Relaxed surfaces of MgBi2O6 (P42/mnm)

Miller indices refer to the conventional cell with roughly a = 4.8 Å, c = 9.7 Å. A slab's termination, or an adsorbate's site, needn't be the most stable one. Unless it was free, the lattice is the bulk crystal's, which may come from another functional.

A (110) slab (12 Bi, 6 Mg and 36 O atoms), relaxed in r2SCAN:
54
Lattice="6.849 0 0 0 9.7615 0 0 0 24.0002" pbc="T T F"
O 0 0 7.131
O 0 3.262 7.274
O 0 6.499 7.274
O 2.107 4.881 8.343
O 4.742 4.881 8.343
Bi 0 1.641 8.418
O 2.161 1.604 8.409
O 4.688 1.604 8.409
Bi 0 8.121 8.418
O 2.161 8.158 8.409
O 4.688 8.158 8.409
Mg 0 4.881 8.48
Bi 3.424 3.224 8.646
Bi 3.424 6.537 8.646
Mg 3.424 0 8.654
O 0 0 9.826
O 0 3.23 9.918
O 0 6.531 9.918
O 3.424 0 10.643
O 3.424 3.279 10.683
O 3.424 6.483 10.683
Mg 0 0 12
O 1.353 1.591 12
Bi 3.424 1.615 12
O 5.496 1.591 12
Bi 0 3.256 12
O 1.369 4.881 12
Mg 3.424 4.881 12
O 5.48 4.881 12
Bi 0 6.506 12
Bi 3.424 8.147 12
O 1.353 8.171 12
O 5.496 8.171 12
O 3.424 3.279 13.317
O 3.424 6.483 13.317
O 3.424 0 13.357
O 0 3.23 14.082
O 0 6.531 14.082
O 0 0 14.175
Mg 3.424 0 15.346
Bi 3.424 3.224 15.355
Bi 3.424 6.537 15.355
Mg 0 4.881 15.52
Bi 0 1.641 15.583
O 2.161 1.604 15.591
O 4.688 1.604 15.591
Bi 0 8.121 15.583
O 2.161 8.158 15.591
O 4.688 8.158 15.591
O 2.107 4.881 15.657
O 4.742 4.881 15.657
O 0 3.262 16.726
O 0 6.499 16.726
O 0 0 16.87

A (110) slab with H added as an adsorbate (12 Bi, 1 H, 6 Mg and 36 O atoms, net moment 0.7 μB), relaxed in r2SCAN with the first 36 atoms held:
55
Lattice="6.849 0 0 0 9.7615 0 0 0 24.0002" pbc="T T F"
O 0 0 5.881
O 0 3.262 6.024
O 0 6.499 6.024
O 2.107 4.881 7.093
O 4.742 4.881 7.093
Bi 0 1.641 7.168
O 2.161 1.604 7.159
O 4.688 1.604 7.159
Mg 0 4.881 7.23
Bi 0 8.121 7.168
O 2.161 8.158 7.159
O 4.688 8.158 7.159
Mg 3.424 0 7.404
Bi 3.424 3.224 7.396
Bi 3.424 6.537 7.396
O 0 0 8.576
O 0 3.23 8.668
O 0 6.531 8.668
O 3.424 0 9.393
O 3.424 3.279 9.433
O 3.424 6.483 9.433
Mg 0 0 10.75
O 1.353 1.591 10.75
Bi 3.424 1.615 10.75
O 5.496 1.591 10.75
Bi 0 3.256 10.75
O 1.369 4.881 10.75
Mg 3.424 4.881 10.75
O 5.48 4.881 10.75
Bi 0 6.506 10.75
Bi 3.424 8.147 10.75
O 1.353 8.171 10.75
O 5.496 8.171 10.75
O 3.424 0 12.107
O 3.424 3.279 12.067
O 3.424 6.483 12.067
O 6.837 6.529 12.837
O 6.843 3.236 12.895
O 6.834 9.69 12.864
Mg 3.419 0.015 14.089
Bi 3.398 3.248 14.124
Bi 3.42 6.572 14.108
Bi 6.837 1.564 14.198
O 2.103 1.569 14.301
Mg 6.836 4.951 14.27
Bi 6.842 8.104 14.338
O 2.143 8.2 14.337
O 4.692 8.202 14.34
O 4.721 1.586 14.363
O 4.742 4.947 14.41
O 2.079 4.961 14.365
O 0.062 3.266 15.502
O 6.836 6.525 15.529
O 6.841 0.042 15.592
H 6.577 3.111 16.39

A (110) slab (12 Bi, 6 Mg and 36 O atoms), relaxed in HSE06+D4 with the first 36 atoms held:
54
Lattice="6.849 0 0 0 9.7615 0 0 0 24.0002" pbc="T T F"
O 0 0 5.881
O 0 3.262 6.024
O 0 6.499 6.024
O 2.107 4.881 7.093
O 4.742 4.881 7.093
Bi 0 1.641 7.168
O 2.161 1.604 7.159
O 4.688 1.604 7.159
Mg 0 4.881 7.23
Bi 0 8.121 7.168
O 2.161 8.158 7.159
O 4.688 8.158 7.159
Mg 3.424 0 7.404
Bi 3.424 3.224 7.396
Bi 3.424 6.537 7.396
O 0 0 8.576
O 0 3.23 8.668
O 0 6.531 8.668
O 3.424 0 9.393
O 3.424 3.279 9.433
O 3.424 6.483 9.433
Mg 0 0 10.75
O 1.353 1.591 10.75
Bi 3.424 1.615 10.75
O 5.496 1.591 10.75
Bi 0 3.256 10.75
O 1.369 4.881 10.75
Mg 3.424 4.881 10.75
O 5.48 4.881 10.75
Bi 0 6.506 10.75
Bi 3.424 8.147 10.75
O 1.353 8.171 10.75
O 5.496 8.171 10.75
O 3.424 0 12.107
O 3.424 3.279 12.067
O 3.424 6.483 12.067
O 0 3.214 12.796
O 0 6.548 12.796
O 0 0 12.926
Mg 3.424 0 14.081
Bi 3.424 3.231 14.071
Bi 3.424 6.531 14.071
Bi 0 1.639 14.305
O 2.167 1.634 14.301
O 4.682 1.634 14.301
Mg 0 4.881 14.263
O 2.135 4.881 14.339
O 4.714 4.881 14.339
Bi 0 8.122 14.305
O 2.167 8.127 14.301
O 4.682 8.127 14.301
O 0 3.242 15.428
O 0 6.52 15.428
O 0 0 15.564

A (110) slab with H added as an adsorbate (12 Bi, 1 H, 6 Mg and 36 O atoms, net moment 1 μB), relaxed in HSE06+D4 with the first 36 atoms held:
55
Lattice="6.849 0 0 0 9.7615 0 0 0 24.0002" pbc="T T F"
O 0 0 5.881
O 0 3.262 6.024
O 0 6.499 6.024
O 2.107 4.881 7.093
O 4.742 4.881 7.093
Bi 0 1.641 7.168
O 2.161 1.604 7.159
O 4.688 1.604 7.159
Mg 0 4.881 7.23
Bi 0 8.121 7.168
O 2.161 8.158 7.159
O 4.688 8.158 7.159
Mg 3.424 0 7.404
Bi 3.424 3.224 7.396
Bi 3.424 6.537 7.396
O 0 0 8.576
O 0 3.23 8.668
O 0 6.531 8.668
O 3.424 0 9.393
O 3.424 3.279 9.433
O 3.424 6.483 9.433
Mg 0 0 10.75
O 1.353 1.591 10.75
Bi 3.424 1.615 10.75
O 5.496 1.591 10.75
Bi 0 3.256 10.75
O 1.369 4.881 10.75
Mg 3.424 4.881 10.75
O 5.48 4.881 10.75
Bi 0 6.506 10.75
Bi 3.424 8.147 10.75
O 1.353 8.171 10.75
O 5.496 8.171 10.75
O 3.424 0 12.107
O 3.424 3.279 12.067
O 3.424 6.483 12.067
O 0 3.216 12.849
O 6.843 6.551 12.801
O 6.84 9.668 12.849
Mg 3.423 0.007 14.069
Bi 6.843 1.556 14.141
Bi 3.407 3.25 14.12
Bi 3.422 6.57 14.073
O 2.089 1.562 14.237
Mg 6.839 4.986 14.243
O 4.748 1.577 14.272
O 2.093 5.004 14.313
O 4.739 4.993 14.331
Bi 6.846 8.114 14.309
O 2.155 8.17 14.301
O 4.688 8.17 14.302
O 0.041 3.261 15.416
O 6.846 0.051 15.529
O 6.842 6.563 15.493
H 6.702 3.093 16.341
